Relaxed crystal structures

Ta4O5 (I41/amd), relaxed in r2SCAN:
{"group": "I4_1/amd", "origin": 1, "cell": {"a": 4.156, "c": 25.533}, "sites": [["Ta", "8e", 0, 0, 0.0781], ["Ta", "8e", 0, 0, 0.2497], ["O", "8e", 0, 0, 0.1649], ["O", "8e", 0, 0, 0.3302], ["O", "4b", 0, 0, 0.5]]}

Ta4O5 (P42/nmc), relaxed in r2SCAN:
{"group": "P4_2/nmc", "origin": 2, "cell": {"a": 6.685, "c": 4.744}, "sites": [["Ta", "8g", 0.25, 0.0479, 0.0449], ["O", "2a", 0.75, 0.25, 0.75], ["O", "8f", 0.5356, 0.4644, 0.25]]}

LiTa6O6 (P4/mmm), relaxed in r2SCAN:
{"group": "P4/mmm", "cell": {"a": 4.243, "c": 8.493}, "sites": [["Li", "1a", 0, 0, 0], ["Ta", "1c", 0.5, 0.5, 0], ["Ta", "1d", 0.5, 0.5, 0.5], ["Ta", "4i", 0, 0.5, 0.2556], ["O", "2f", 0, 0.5, 0], ["O", "2e", 0, 0.5, 0.5], ["O", "2g", 0, 0, 0.2374]]}

Ta12O11 (P4/mmm), relaxed in r2SCAN:
{"group": "P4/mmm", "cell": {"a": 8.366, "c": 4.218}, "sites": [["Ta", "4j", 0.2475, 0.2475, 0], ["Ta", "4m", 0.2399, 0, 0.5], ["Ta", "4o", 0.2486, 0.5, 0.5], ["O", "4l", 0.261, 0, 0], ["O", "4n", 0.2525, 0.5, 0], ["O", "2e", 0, 0.5, 0.5], ["O", "1d", 0.5, 0.5, 0.5]]}

Ta12O11 (I4/mmm), relaxed in r2SCAN:
{"group": "I4/mmm", "cell": {"a": 8.35, "c": 8.458}, "sites": [["Ta", "8f", 0.25, 0.25, 0.25], ["Ta", "8i", 0.2351, 0, 0], ["Ta", "8j", 0.2469, 0.5, 0], ["O", "16n", 0, 0.2559, 0.2531], ["O", "4c", 0, 0.5, 0], ["O", "2b", 0, 0, 0.5]]}

LiTa12O12 (P4/mmm), relaxed in r2SCAN:
{"group": "P4/mmm", "cell": {"a": 8.456, "c": 4.224}, "sites": [["Li", "1a", 0, 0, 0], ["Ta", "4j", 0.253, 0.253, 0], ["Ta", "4m", 0.2549, 0, 0.5], ["Ta", "4o", 0.2508, 0.5, 0.5], ["O", "4l", 0.2399, 0, 0], ["O", "4n", 0.248, 0.5, 0], ["O", "1b", 0, 0, 0.5], ["O", "2e", 0, 0.5, 0.5], ["O", "1d", 0.5, 0.5, 0.5]]}

LiTa12O12 (P4/mmm), relaxed in PBEsol:
{"group": "P4/mmm", "cell": {"a": 8.417, "c": 4.207}, "sites": [["Li", "1a", 0, 0, 0], ["Ta", "4j", 0.2528, 0.2528, 0], ["Ta", "4m", 0.2546, 0, 0.5], ["Ta", "4o", 0.2507, 0.5, 0.5], ["O", "4l", 0.2424, 0, 0], ["O", "4n", 0.2489, 0.5, 0], ["O", "1b", 0, 0, 0.5], ["O", "2e", 0, 0.5, 0.5], ["O", "1d", 0.5, 0.5, 0.5]]}

LiTa27O27 (P4/mmm), relaxed in r2SCAN:
{"group": "P4/mmm", "cell": {"a": 12.652, "c": 4.215}, "sites": [["Li", "1a", 0, 0, 0], ["Ta", "4j", 0.169, 0.169, 0], ["Ta", "4n", 0.1668, 0.5, 0], ["Ta", "1c", 0.5, 0.5, 0], ["Ta", "4m", 0.1704, 0, 0.5], ["Ta", "2e", 0, 0.5, 0.5], ["Ta", "8q", 0.1672, 0.333, 0.5], ["Ta", "4o", 0.3334, 0.5, 0.5], ["O", "4l", 0.1601, 0, 0], ["O", "2f", 0, 0.5, 0], ["O", "8p", 0.1659, 0.3339, 0], ["O", "4n", 0.3335, 0.5, 0], ["O", "1b", 0, 0, 0.5], ["O", "4m", 0.3344, 0, 0.5], ["O", "4k", 0.3335, 0.3335, 0.5]]}

Ta2O3 (P4/m), relaxed in r2SCAN:
{"group": "P4/m", "cell": {"a": 6.723, "c": 4.002}, "sites": [["Ta", "1b", 0, 0, 0.5], ["Ta", "4j", 0.2866, 0.9144, 0], ["Ta", "1c", 0.5, 0.5, 0], ["O", "4j", 0.3982, 0.212, 0], ["O", "4k", 0.2985, 0.9097, 0.5], ["O", "1d", 0.5, 0.5, 0.5]]}

LiTa12O12 (Im-3m), relaxed in r2SCAN:
{"group": "Im-3m", "cell": {"a": 8.454}, "sites": [["Li", "2a", 0, 0, 0], ["Ta", "24h", 0, 0.2522, 0.2522], ["O", "12e", 0.2418, 0, 0], ["O", "12d", 0.25, 0, 0.5]]}

LiTa12O12 (Pmm2), relaxed in r2SCAN:
{"group": "Pmm2", "cell": {"a": 8.373, "b": 4.244, "c": 8.476}, "sites": [["Li", "1b", 0, 0.5, 0.2716], ["Ta", "1a", 0, 0, -0.0112], ["Ta", "2e", 0.2488, 0, 0.2543], ["Ta", "2e", 0.2497, 0, 0.7477], ["Ta", "1b", 0, 0.5, 0.7475], ["Ta", "2f", 0.2546, 0.5, -0.0063], ["Ta", "1d", 0.5, 0.5, 0.2533], ["Ta", "1d", 0.5, 0.5, 0.7475], ["Ta", "2f", 0.2467, 0.5, 0.5029], ["O", "1a", 0, 0, 0.2444], ["O", "1a", 0, 0, 0.7171], ["O", "2e", 0.2669, 0, 0.003], ["O", "1c", 0.5, 0, 0.255], ["O", "1c", 0.5, 0, 0.7431], ["O", "2e", 0.2511, 0, 0.4997], ["O", "1b", 0, 0.5, 0.0346], ["O", "1b", 0, 0.5, 0.5004], ["O", "1d", 0.5, 0.5, 0.0004], ["O", "1d", 0.5, 0.5, 0.4992]]}
